Relaxed structures: Be on AlGaSb2(110)

The contact is strained to fit the semiconductor's face, in one or more orientations, and the learned potential PET-MAD chose the terminations. DFT then relaxed each cell, with the semiconductor's middle held.

A periodic cell with two interfaces (Al21Be136Ga18Sb39), relaxed in r2SCAN:
214
Lattice="0 6.1521 0 -13.0747 0 0 -5.9451 2.2887 42.9223" pbc="T T T"
Sb -10.896 1.532 1.09
Sb -6.537 1.532 1.09
Sb -2.179 1.532 1.09
Ga -13.075 6.152 1.09
Ga -8.716 6.152 1.09
Ga -4.358 6.152 1.09
Al -10.896 3.076 3.269
Al -6.537 3.076 3.269
Al -2.179 3.076 3.269
Sb -13.075 4.62 3.269
Sb -8.716 4.62 3.269
Sb -4.358 4.62 3.269
Sb -10.896 1.532 5.448
Sb -6.537 1.532 5.448
Sb -2.179 1.532 5.448
Ga -13.075 6.152 5.448
Ga -8.716 6.152 5.448
Ga -4.358 6.152 5.448
Al -10.895 3.073 7.642
Al -6.546 3.087 7.634
Al -2.172 3.081 7.637
Sb -13.072 4.627 7.638
Sb -8.728 4.613 7.621
Sb -4.348 4.612 7.615
Sb -6.562 1.454 9.745
Ga -4.341 6.215 9.733
Ga -13.086 6.269 9.74
Sb -10.877 1.535 9.834
Ga -8.738 6.109 9.822
Sb -2.185 1.601 9.86
Sb -4.462 4.54 11.791
Sb -8.613 4.376 11.892
Sb -13.047 4.676 11.887
Al -6.442 2.73 12.045
Al -10.929 2.939 12.1
Al -2.18 3.105 12.102
Be -6.609 1.165 14.106
Be -3.492 4.704 14.132
Be -5.802 5.101 14.1
Be -8.145 5.514 14.101
Be -12.753 6.187 14.078
Be -4.273 0.781 14.179
Be -8.936 1.471 14.175
Be -11.238 1.804 14.172
Be -13.557 2.139 14.168
Be -5.096 2.876 14.177
Be -7.406 3.273 14.213
Be -9.738 3.62 14.18
Be -11.969 3.957 14.176
Be -14.333 4.326 14.177
Be -10.434 5.852 14.163
Be -1.994 6.556 14.159
Be -2.763 2.49 14.265
Be -13.829 0.858 15.941
Be -3.837 3.406 15.941
Be -6.127 3.779 15.937
Be -8.454 4.151 15.935
Be -10.747 4.51 15.929
Be -13.057 4.851 15.933
Be -2.27 5.222 15.933
Be -4.583 5.59 15.919
Be -6.89 5.965 15.911
Be -9.208 6.315 15.931
Be -11.525 6.669 15.936
Be -3.039 1.227 15.977
Be -5.373 1.608 15.957
Be -7.658 1.965 15.957
Be -9.984 2.32 15.966
Be -12.291 2.671 15.959
Be -14.581 3.028 15.989
Be -6.612 1.107 17.716
Be -8.921 1.46 17.722
Be -11.226 1.814 17.728
Be -13.539 2.173 17.726
Be -2.769 2.538 17.738
Be -5.081 2.912 17.718
Be -7.379 3.275 17.709
Be -9.69 3.631 17.713
Be -11.997 3.985 17.704
Be -14.302 4.348 17.718
Be -3.541 4.714 17.702
Be -5.844 5.083 17.697
Be -8.15 5.45 17.701
Be -10.454 5.808 17.708
Be -12.764 6.161 17.707
Be -15.071 6.531 17.72
Be -4.307 6.891 17.72
Be -3.051 1.241 19.505
Be -5.365 1.608 19.497
Be -7.666 1.969 19.499
Be -9.975 2.323 19.498
Be -12.284 2.685 19.498
Be -14.591 3.043 19.502
Be -3.825 3.413 19.491
Be -6.128 3.776 19.488
Be -8.438 4.139 19.485
Be -10.741 4.495 19.481
Be -13.051 4.856 19.487
Be -15.361 5.219 19.483
Be -4.589 5.585 19.492
Be -6.901 5.95 19.483
Be -9.207 6.304 19.492
Be -11.511 6.666 19.491
Be -13.826 7.026 19.495
Be -8.919 1.453 21.273
Be -11.225 1.817 21.275
Be -13.539 2.181 21.273
Be -15.84 2.546 21.281
Be -5.076 2.91 21.271
Be -7.378 3.271 21.261
Be -9.685 3.623 21.262
Be -11.999 3.989 21.254
Be -14.299 4.352 21.26
Be -3.538 4.715 21.259
Be -5.84 5.082 21.263
Be -8.148 5.433 21.259
Be -10.459 5.797 21.262
Be -12.766 6.156 21.264
Be -15.075 6.527 21.266
Be -4.307 6.887 21.278
Be -6.609 7.256 21.271
Be -12.286 2.682 23.039
Be -14.592 3.046 23.047
Be -3.823 3.419 23.043
Be -6.127 3.776 23.036
Be -8.439 4.128 23.025
Be -10.742 4.49 23.027
Be -13.049 4.846 23.019
Be -15.358 5.227 23.033
Be -4.59 5.585 23.049
Be -6.899 5.946 23.037
Be -9.214 6.295 23.048
Be -11.509 6.657 23.042
Be -13.824 7.028 23.05
Be -16.125 1.249 23.068
Be -5.358 1.61 23.059
Be -7.669 1.966 23.052
Be -9.977 2.316 23.055
Be -8.925 1.445 24.836
Be -11.222 1.809 24.835
Be -13.547 2.198 24.828
Be -15.831 2.581 24.847
Be -5.074 2.938 24.827
Be -7.381 3.29 24.789
Be -9.681 3.613 24.798
Be -11.994 3.972 24.769
Be -14.309 4.353 24.775
Be -3.539 4.713 24.781
Be -5.861 5.076 24.809
Be -8.164 5.418 24.767
Be -10.469 5.777 24.821
Be -12.766 6.148 24.776
Be -15.065 6.543 24.828
Be -6.606 7.261 24.827
Be -4.291 6.895 24.852
Be -13.045 4.792 26.477
Be -4.647 5.567 26.539
Be -5.342 1.649 26.646
Be -7.656 2.018 26.56
Be -12.276 2.712 26.574
Be -14.564 3.081 26.628
Be -3.838 3.465 26.647
Be -6.161 3.78 26.6
Be -8.457 4.105 26.576
Be -10.781 4.437 26.579
Be -15.377 5.175 26.552
Be -6.941 5.917 26.56
Be -9.217 6.257 26.577
Be -11.522 6.634 26.594
Be -13.761 7.029 26.615
Be -9.967 2.31 26.688
Be -16.09 7.44 26.653
Al -12.508 5.415 28.638
Al -16.789 5.021 28.71
Al -8.155 5.226 28.653
Sb -5.869 6.699 28.862
Sb -14.809 6.833 28.934
Sb -10.276 6.942 28.885
Ga -5.977 2.264 30.947
Sb -8.112 3.834 30.919
Sb -12.508 3.891 30.867
Ga -14.658 2.344 31.002
Ga -10.322 2.419 31.001
Sb -16.871 3.749 31.007
Al -16.849 5.388 33.11
Al -12.482 5.372 33.091
Al -8.132 5.379 33.1
Sb -14.653 6.909 33.13
Sb -10.312 6.926 33.1
Sb -5.96 6.906 33.132
Ga -14.661 2.296 35.3
Ga -10.307 2.287 35.294
Ga -5.949 2.302 35.299
Sb -16.84 3.828 35.288
Sb -12.48 3.826 35.28
Sb -8.134 3.827 35.283
Al -16.841 5.365 37.474
Al -12.482 5.365 37.474
Al -8.124 5.365 37.474
Sb -14.662 6.909 37.474
Sb -10.303 6.909 37.474
Sb -5.945 6.909 37.474
Ga -14.662 2.289 39.654
Ga -10.303 2.289 39.654
Ga -5.945 2.289 39.654
Sb -16.841 3.821 39.654
Sb -12.482 3.821 39.654
Sb -8.124 3.821 39.654
Al -16.841 5.365 41.833
Al -12.482 5.365 41.833
Al -8.124 5.365 41.833
Sb -14.662 6.909 41.833
Sb -10.303 6.909 41.833
Sb -5.945 6.909 41.833

A periodic cell with two interfaces (Al28Be216Ga24Sb52), relaxed in r2SCAN:
320
Lattice="8.7165 0 0 0 12.3042 0 -2.1997 -4.1293 44.7315" pbc="T T T"
Ga 0 0 1.09
Ga 4.358 0 1.09
Sb 2.179 1.532 1.09
Sb 6.537 1.532 1.09
Ga 0 6.152 1.09
Ga 4.358 6.152 1.09
Sb 2.179 7.684 1.09
Sb 6.537 7.684 1.09
Al 2.179 3.076 3.269
Al 6.537 3.076 3.269
Sb 0 4.62 3.269
Sb 4.358 4.62 3.269
Al 2.179 9.228 3.269
Al 6.537 9.228 3.269
Sb 0 10.772 3.269
Sb 4.358 10.772 3.269
Ga 0 0 5.448
Ga 4.358 0 5.448
Sb 2.179 1.532 5.448
Sb 6.537 1.532 5.448
Ga 0 6.152 5.448
Ga 4.358 6.152 5.448
Sb 2.179 7.684 5.448
Sb 6.537 7.684 5.448
Al 2.194 3.071 7.638
Al 6.552 3.071 7.638
Sb 0.019 4.605 7.615
Sb 4.377 4.605 7.615
Al 2.16 9.223 7.638
Al 6.518 9.223 7.638
Sb -0.024 10.758 7.615
Sb 4.334 10.758 7.615
Ga -0.034 0.036 9.75
Ga 4.324 0.036 9.75
Sb 2.128 1.523 9.817
Sb 6.486 1.523 9.817
Ga 0.027 6.187 9.75
Ga 4.385 6.187 9.75
Sb 2.222 7.675 9.816
Sb 6.581 7.675 9.816
Sb -0.403 4.532 11.827
Sb 3.956 4.532 11.827
Sb 0.384 10.683 11.826
Sb 4.743 10.683 11.826
Al 1.771 2.92 12.056
Al 6.129 2.92 12.056
Al 2.568 9.072 12.056
Al 6.927 9.072 12.056
Be 0.522 -0.261 14.033
Be 4.88 -0.261 14.033
Be -0.541 5.891 14.033
Be 3.817 5.891 14.033
Be 2.703 -0.275 14.13
Be 7.061 -0.275 14.13
Be -0.539 1.718 14.113
Be 1.636 1.734 14.133
Be 3.819 1.718 14.113
Be 5.994 1.734 14.133
Be 0.597 3.76 14.12
Be 4.955 3.76 14.12
Be 1.636 5.877 14.13
Be 5.994 5.877 14.13
Be 0.52 7.87 14.114
Be 2.704 7.886 14.133
Be 4.879 7.87 14.114
Be 7.062 7.886 14.133
Be -0.616 9.912 14.12
Be 3.742 9.912 14.12
Be 2.742 3.776 14.157
Be 7.1 3.776 14.157
Be 1.597 9.929 14.158
Be 5.955 9.929 14.158
Be -0.57 0.427 15.913
Be 1.62 0.432 15.917
Be 3.789 0.427 15.913
Be 5.978 0.432 15.917
Be 0.537 2.472 15.936
Be 2.718 2.47 15.938
Be 4.895 2.472 15.936
Be 7.077 2.47 15.938
Be -0.537 4.536 15.912
Be 1.641 4.54 15.916
Be 3.822 4.536 15.912
Be 5.999 4.54 15.916
Be 0.55 6.579 15.914
Be 2.719 6.584 15.917
Be 4.908 6.579 15.914
Be 7.077 6.584 15.917
Be -0.556 8.625 15.936
Be 1.62 8.622 15.938
Be 3.802 8.625 15.936
Be 5.978 8.622 15.938
Be 0.517 10.688 15.912
Be 2.698 10.692 15.916
Be 4.875 10.688 15.912
Be 7.056 10.692 15.916
Be 0.533 -0.307 17.694
Be 2.712 -0.31 17.715
Be 4.891 -0.307 17.694
Be 7.071 -0.31 17.715
Be -0.552 1.732 17.717
Be 1.628 1.737 17.718
Be 3.807 1.732 17.717
Be 5.986 1.737 17.718
Be 0.544 3.783 17.698
Be 2.72 3.786 17.707
Be 4.902 3.783 17.698
Be 7.078 3.786 17.707
Be -0.553 5.845 17.694
Be 1.626 5.843 17.714
Be 3.805 5.845 17.694
Be 5.984 5.843 17.714
Be 0.531 7.885 17.717
Be 2.71 7.889 17.718
Be 4.89 7.885 17.717
Be 7.068 7.889 17.718
Be -0.564 9.935 17.698
Be 1.618 9.938 17.707
Be 3.794 9.935 17.698
Be 5.976 9.938 17.707
Be 0.531 -1.626 19.493
Be 2.709 -1.625 19.489
Be 4.889 -1.626 19.493
Be 7.068 -1.625 19.489
Be -0.557 0.425 19.498
Be 1.625 0.428 19.497
Be 3.801 0.425 19.498
Be 5.983 0.428 19.497
Be 0.536 2.478 19.5
Be 2.715 2.474 19.498
Be 4.894 2.478 19.5
Be 7.073 2.474 19.498
Be -0.551 4.526 19.493
Be 1.628 4.527 19.489
Be 3.807 4.526 19.493
Be 5.986 4.527 19.489
Be 0.536 6.577 19.498
Be 2.713 6.58 19.497
Be 4.895 6.577 19.498
Be 7.071 6.58 19.497
Be -0.557 8.631 19.501
Be 1.623 8.626 19.499
Be 3.801 8.631 19.501
Be 5.981 8.626 19.499
Be 0.537 -0.315 21.271
Be 2.715 -0.317 21.279
Be 4.895 -0.315 21.271
Be 7.074 -0.317 21.279
Be -0.553 1.734 21.279
Be 1.627 1.736 21.285
Be 3.805 1.734 21.279
Be 5.985 1.736 21.285
Be 0.535 3.785 21.273
Be 2.715 3.784 21.276
Be 4.893 3.785 21.273
Be 7.073 3.784 21.276
Be -0.558 5.837 21.271
Be 1.622 5.836 21.279
Be 3.8 5.837 21.271
Be 5.98 5.836 21.279
Be 0.532 7.887 21.28
Be 2.711 7.888 21.285
Be 4.89 7.887 21.28
Be 7.069 7.888 21.285
Be -0.556 9.938 21.273
Be 1.622 9.936 21.276
Be 3.802 9.938 21.273
Be 5.981 9.936 21.276
Be 0.533 -1.628 23.056
Be 2.712 -1.627 23.051
Be 4.891 -1.628 23.056
Be 7.07 -1.627 23.051
Be -0.551 0.423 23.064
Be 1.628 0.425 23.061
Be 3.807 0.423 23.064
Be 5.986 0.425 23.061
Be 0.537 2.478 23.058
Be 2.718 2.473 23.06
Be 4.895 2.478 23.058
Be 7.076 2.473 23.06
Be -0.555 4.524 23.056
Be 1.625 4.525 23.051
Be 3.804 4.524 23.056
Be 5.983 4.525 23.051
Be 0.529 6.575 23.064
Be 2.708 6.578 23.061
Be 4.888 6.575 23.064
Be 7.067 6.578 23.061
Be -0.558 8.631 23.058
Be 1.618 8.626 23.06
Be 3.8 8.631 23.058
Be 5.977 8.626 23.06
Be 0.542 -0.317 24.843
Be 4.901 -0.317 24.843
Be -0.552 1.738 24.841
Be 3.806 1.738 24.841
Be 0.531 3.785 24.836
Be 2.71 3.78 24.837
Be 4.889 3.785 24.836
Be 7.068 3.78 24.837
Be -0.565 5.835 24.843
Be 3.793 5.835 24.843
Be 0.53 7.89 24.841
Be 4.888 7.89 24.841
Be -0.553 9.937 24.836
Be 1.626 9.932 24.837
Be 3.805 9.937 24.836
Be 5.984 9.932 24.837
Be 2.723 -0.323 24.855
Be 7.082 -0.322 24.855
Be 1.628 1.74 24.862
Be 5.986 1.74 24.862
Be 1.613 5.83 24.855
Be 5.971 5.83 24.855
Be 2.708 7.892 24.862
Be 7.067 7.892 24.862
Be 0.537 -1.635 26.615
Be 2.713 -1.634 26.617
Be 4.895 -1.635 26.615
Be 7.071 -1.634 26.617
Be -0.539 0.433 26.639
Be 1.642 0.43 26.642
Be 3.82 0.433 26.639
Be 6 0.43 26.642
Be 0.54 2.479 26.639
Be 2.73 2.472 26.644
Be 4.898 2.479 26.639
Be 7.088 2.472 26.644
Be -0.559 4.517 26.614
Be 1.623 4.518 26.617
Be 3.799 4.517 26.614
Be 5.981 4.518 26.617
Be 0.516 6.585 26.639
Be 2.693 6.582 26.642
Be 4.874 6.585 26.639
Be 7.051 6.582 26.642
Be -0.563 8.632 26.638
Be 1.605 8.625 26.645
Be 3.795 8.632 26.638
Be 5.963 8.625 26.645
Be -0.546 -2.37 28.423
Be 1.638 -2.386 28.438
Be 3.812 -2.37 28.423
Be 5.996 -2.386 28.438
Be 0.563 -0.334 28.395
Be 2.774 -0.348 28.438
Be 4.921 -0.334 28.395
Be 7.133 -0.348 28.438
Be -0.543 1.768 28.421
Be 3.815 1.768 28.421
Be 0.523 3.782 28.422
Be 2.698 3.766 28.438
Be 4.881 3.782 28.422
Be 7.056 3.766 28.438
Be -0.587 5.819 28.395
Be 1.56 5.804 28.438
Be 3.772 5.819 28.395
Be 5.919 5.804 28.438
Be 0.52 7.921 28.421
Be 4.878 7.921 28.421
Be 1.639 1.783 28.525
Be 5.997 1.783 28.525
Be 2.697 7.935 28.526
Be 7.055 7.935 28.526
Al -0.404 -1.169 30.503
Al 3.954 -1.169 30.503
Al 0.378 4.981 30.503
Al 4.736 4.981 30.503
Sb 1.777 0.437 30.734
Sb 6.136 0.437 30.734
Sb 2.555 6.587 30.734
Sb 6.913 6.587 30.734
Sb -0.069 -2.584 32.735
Sb 4.289 -2.584 32.735
Sb 0.042 3.568 32.736
Sb 4.401 3.568 32.736
Ga 2.206 2.082 32.812
Ga 6.564 2.082 32.812
Ga 2.126 8.234 32.81
Ga 6.484 8.234 32.81
Al 0.001 -1.042 34.913
Al 4.36 -1.042 34.913
Sb 2.185 0.491 34.942
Sb 6.544 0.491 34.942
Al -0.033 5.111 34.913
Al 4.325 5.111 34.913
Sb 2.142 6.644 34.941
Sb 6.5 6.644 34.941
Sb -0.012 -2.593 37.096
Sb 4.346 -2.593 37.096
Ga 2.158 2.03 37.111
Ga 6.516 2.03 37.111
Sb -0.024 3.559 37.096
Sb 4.334 3.559 37.096
Ga 2.165 8.182 37.111
Ga 6.523 8.182 37.111
Al -0.021 -1.053 39.284
Al 4.338 -1.053 39.284
Sb 2.158 0.491 39.284
Sb 6.517 0.491 39.284
Al -0.021 5.099 39.284
Al 4.338 5.099 39.284
Sb 2.158 6.643 39.284
Sb 6.517 6.643 39.284
Sb -0.021 -2.598 41.463
Sb 4.338 -2.598 41.463
Ga 2.158 2.023 41.463
Ga 6.517 2.023 41.463
Sb -0.021 3.555 41.463
Sb 4.338 3.555 41.463
Ga 2.158 8.175 41.463
Ga 6.517 8.175 41.463
Al -0.021 -1.053 43.642
Al 4.338 -1.053 43.642
Sb 2.158 0.491 43.642
Sb 6.517 0.491 43.642
Al -0.021 5.099 43.642
Al 4.338 5.099 43.642
Sb 2.158 6.643 43.642
Sb 6.517 6.643 43.642

A periodic cell with two interfaces (Al27Be193Ga24Sb52), relaxed in r2SCAN:
296
Lattice="8.7165 6.1521 0 -8.7165 6.1521 0 3.192 -3.304 42.4116" pbc="T T T"
Ga 0 0 1.09
Sb -2.179 1.532 1.09
Sb 2.179 1.532 1.09
Ga -4.358 6.152 1.09
Ga 0 6.152 1.09
Ga 4.358 6.152 1.09
Sb -2.179 7.684 1.09
Sb 2.179 7.684 1.09
Al -2.179 3.076 3.269
Al 2.179 3.076 3.269
Sb -4.358 4.62 3.269
Sb 0 4.62 3.269
Sb 4.358 4.62 3.269
Al -2.179 9.228 3.269
Al 2.179 9.228 3.269
Sb 0 10.772 3.269
Ga 0 0 5.448
Sb -2.179 1.532 5.448
Sb 2.179 1.532 5.448
Ga -4.358 6.152 5.448
Ga 0 6.152 5.448
Ga 4.358 6.152 5.448
Sb -2.179 7.684 5.448
Sb 2.179 7.684 5.448
Al -2.181 3.067 7.65
Sb -4.368 4.595 7.601
Sb 0.018 4.573 7.583
Sb 4.367 4.656 7.633
Al -2.195 9.237 7.633
Al 2.158 9.238 7.618
Sb -0.015 10.786 7.627
Al 2.217 3.056 7.661
Ga -0.033 0.132 9.715
Ga -0.011 6.178 9.676
Ga 4.439 6.33 9.714
Ga -4.365 6.06 9.816
Sb -2.21 7.597 9.751
Sb 2.152 7.674 9.779
Sb 2.219 1.504 9.858
Sb -2.136 1.7 9.939
Sb 4.471 4.556 11.687
Sb -0.073 4.567 11.807
Sb 8.545 4.571 11.761
Sb -4.285 4.253 11.858
Be -2.03 2.927 12.048
Al 2.213 3.082 12.019
Al -2.26 8.905 12.046
Al 2.007 9.129 11.989
Be 1.245 0.053 13.934
Be 3.378 0.608 13.909
Be -3.191 3.135 13.909
Be -1.036 3.604 13.939
Be 3.315 4.626 13.927
Be 5.526 5.156 13.902
Be 7.735 5.675 13.905
Be -3.118 7.262 13.934
Be -0.984 7.75 13.924
Be 1.177 4.11 13.97
Be 1.161 8.199 14.02
Be 3.337 8.735 13.984
Be -1.689 1.622 14.09
Be 0.515 6.188 14.078
Be 0.522 2.086 14.21
Be 4.877 3.101 14.222
Be -5.957 4.731 14.188
Be -3.831 5.246 14.164
Be -1.655 5.739 14.189
Be 2.706 6.744 14.211
Be 4.87 7.272 14.212
Be 0.579 10.291 14.213
Be 2.646 2.595 14.272
Be 7.059 3.642 14.295
Be -0.182 0.653 15.582
Be 4.179 1.684 15.629
Be -4.545 3.753 15.606
Be -2.363 4.271 15.579
Be -0.197 4.778 15.616
Be 1.962 5.276 15.587
Be 4.159 5.803 15.597
Be 6.342 6.317 15.559
Be -0.175 8.874 15.62
Be 2.015 9.382 15.634
Be 1.985 1.178 15.661
Be -2.375 8.344 15.674
Be 1.372 -0.866 15.929
Be -2.971 2.221 15.929
Be -0.823 2.718 15.93
Be 3.539 3.751 15.942
Be 5.706 4.261 15.926
Be 7.928 4.791 15.919
Be -5.156 5.81 15.912
Be -2.987 6.328 15.941
Be -0.796 6.827 15.912
Be 1.354 3.233 15.959
Be 1.392 7.346 15.954
Be 3.545 7.866 15.966
Be 7.175 3.338 17.335
Be -5.894 4.367 17.344
Be -3.72 4.876 17.343
Be -1.542 5.386 17.326
Be 2.811 6.41 17.337
Be 5.002 6.927 17.338
Be 0.639 10 17.341
Be -1.549 1.287 17.357
Be 0.628 1.793 17.353
Be 2.804 2.306 17.371
Be 4.98 2.824 17.352
Be 0.628 5.903 17.35
Be 0.033 -0.244 17.627
Be 4.381 0.782 17.635
Be -4.321 2.842 17.646
Be -2.151 3.339 17.636
Be 0.021 3.858 17.636
Be 2.204 4.377 17.639
Be 4.384 4.892 17.632
Be 6.562 5.402 17.612
Be 0.029 7.97 17.647
Be 2.205 0.282 17.66
Be -2.151 7.46 17.656
Be 2.215 8.472 17.656
Be 1.464 -1.164 19.067
Be -2.885 1.92 19.1
Be -0.715 2.424 19.079
Be 1.458 2.942 19.086
Be 3.646 3.455 19.081
Be 5.824 3.968 19.06
Be 8.005 4.479 19.068
Be -5.072 5.5 19.078
Be -2.899 6.013 19.065
Be -0.715 6.533 19.078
Be 1.469 7.04 19.078
Be 3.647 7.559 19.083
Be -3.507 3.974 19.342
Be -1.324 4.488 19.345
Be 3.036 5.514 19.345
Be 5.216 6.028 19.349
Be 7.392 6.54 19.347
Be 0.851 0.898 19.357
Be 3.035 1.419 19.361
Be 5.218 1.932 19.365
Be 0.85 5.004 19.351
Be -1.322 8.592 19.354
Be 0.864 9.103 19.364
Be 3.035 9.616 19.368
Be 0.111 -0.531 20.799
Be 2.289 -0.018 20.796
Be 4.471 0.496 20.802
Be -4.241 2.545 20.808
Be -2.067 3.06 20.813
Be 0.112 3.571 20.797
Be 2.291 4.083 20.791
Be 4.47 4.598 20.792
Be 6.652 5.116 20.799
Be -2.061 7.16 20.79
Be 0.11 7.673 20.8
Be 2.299 8.188 20.821
Be -0.495 1.531 21.078
Be 1.683 2.048 21.099
Be 3.858 2.557 21.081
Be 6.047 3.069 21.076
Be 8.22 3.585 21.076
Be -4.852 4.607 21.073
Be -2.679 5.122 21.061
Be -0.497 5.628 21.067
Be 1.687 6.145 21.079
Be 3.868 6.661 21.086
Be 6.043 7.174 21.086
Be 1.678 10.244 21.058
Be 0.942 0.607 22.519
Be 3.119 1.124 22.524
Be 5.297 1.629 22.505
Be -3.416 3.692 22.515
Be -1.243 4.193 22.498
Be 0.934 4.703 22.494
Be 3.127 5.225 22.512
Be 5.305 5.733 22.503
Be 7.48 6.259 22.534
Be -1.238 8.306 22.519
Be 0.946 8.817 22.529
Be 3.12 9.32 22.52
Be 2.505 -0.918 22.799
Be -1.844 2.173 22.84
Be 0.326 2.676 22.832
Be 2.525 3.188 22.812
Be 4.7 3.701 22.799
Be 6.884 4.216 22.798
Be 9.056 4.722 22.781
Be -4.027 5.744 22.792
Be -1.843 6.258 22.792
Be 0.338 6.775 22.806
Be 2.519 7.292 22.819
Be 4.699 7.804 22.837
Be 1.805 1.749 24.24
Be 3.966 2.25 24.232
Be 6.157 2.76 24.193
Be 8.313 3.287 24.223
Be -4.771 4.293 24.186
Be -2.592 4.806 24.185
Be -0.402 5.317 24.183
Be 1.772 5.822 24.171
Be 3.963 6.35 24.226
Be 6.141 6.885 24.248
Be 1.768 9.952 24.238
Be -0.406 1.24 24.259
Be 1.171 -0.312 24.506
Be 3.342 0.209 24.547
Be 5.546 0.734 24.52
Be 1.157 3.817 24.531
Be 3.348 4.303 24.53
Be 5.53 4.811 24.496
Be 7.703 5.355 24.545
Be -1.011 7.4 24.524
Be -3.223 2.796 24.627
Be -1.024 3.296 24.573
Be 1.167 7.912 24.573
Be 3.343 8.426 24.571
Be -3.906 5.383 25.82
Be 0.433 6.412 25.841
Be 2.623 -1.251 25.928
Be 0.494 2.378 25.942
Be 6.99 3.9 25.906
Be -1.744 5.905 25.866
Be 2.578 6.922 25.927
Be 2.679 2.87 26.017
Be 4.879 3.362 25.954
Be 9.17 4.407 25.985
Be 4.747 7.449 25.985
Be -1.712 1.901 26.054
Be -0.185 0.333 26.21
Be 1.978 0.845 26.214
Be 4.256 1.324 26.214
Be 6.368 1.877 26.235
Be -0.223 4.437 26.231
Be 1.94 4.908 26.154
Be 4.123 5.395 26.174
Be 6.276 5.938 26.191
Be -0.176 8.536 26.246
Be -4.567 3.426 26.285
Be -2.38 3.981 26.257
Be 1.982 9.061 26.329
Al -3.181 5.807 28.005
Al 1.058 -0.613 28.064
Al 1.195 5.926 28.167
Al 5.087 5.923 28.307
Sb -1.253 1.023 28.403
Sb 3.173 1.124 28.431
Sb -1.03 7.455 28.371
Sb 3.179 7.808 28.388
Ga -1.16 2.877 30.406
Sb 5.28 4.346 30.431
Sb 1.022 4.398 30.365
Sb -3.292 4.458 30.362
Ga 3.127 2.838 30.493
Ga 7.513 2.912 30.479
Sb 9.679 4.432 30.476
Ga 3.192 9.209 30.611
Al 0.982 -0.173 32.633
Al 5.402 -0.208 32.585
Sb 3.194 1.299 32.64
Sb 7.556 1.347 32.627
Sb -1.191 1.35 32.602
Al 1.007 5.937 32.566
Al 5.361 5.928 32.587
Sb 3.193 7.484 32.62
Ga -1.175 2.864 34.792
Ga 3.193 2.86 34.795
Ga 7.551 2.863 34.804
Sb -3.35 4.393 34.769
Sb 1.011 4.393 34.762
Sb 5.372 4.391 34.778
Sb 9.727 4.387 34.781
Ga 3.19 9.009 34.798
Al 1.013 -0.228 36.964
Al 5.371 -0.228 36.964
Sb -1.166 1.316 36.964
Sb 3.192 1.316 36.964
Sb 7.55 1.316 36.964
Al 1.013 5.924 36.964
Al 5.371 5.924 36.964
Sb 3.192 7.468 36.964
Ga -1.166 2.848 39.143
Ga 3.192 2.848 39.143
Ga 7.55 2.848 39.143
Sb -3.345 4.38 39.143
Sb 1.013 4.38 39.143
Sb 5.371 4.38 39.143
Sb 9.729 4.38 39.143
Ga 3.192 9 39.143
Al 1.013 -0.228 41.322
Al 5.371 -0.228 41.322
Sb -1.166 1.316 41.322
Sb 3.192 1.316 41.322
Sb 7.55 1.316 41.322
Al 1.013 5.924 41.322
Al 5.371 5.924 41.322
Sb 3.192 7.468 41.322
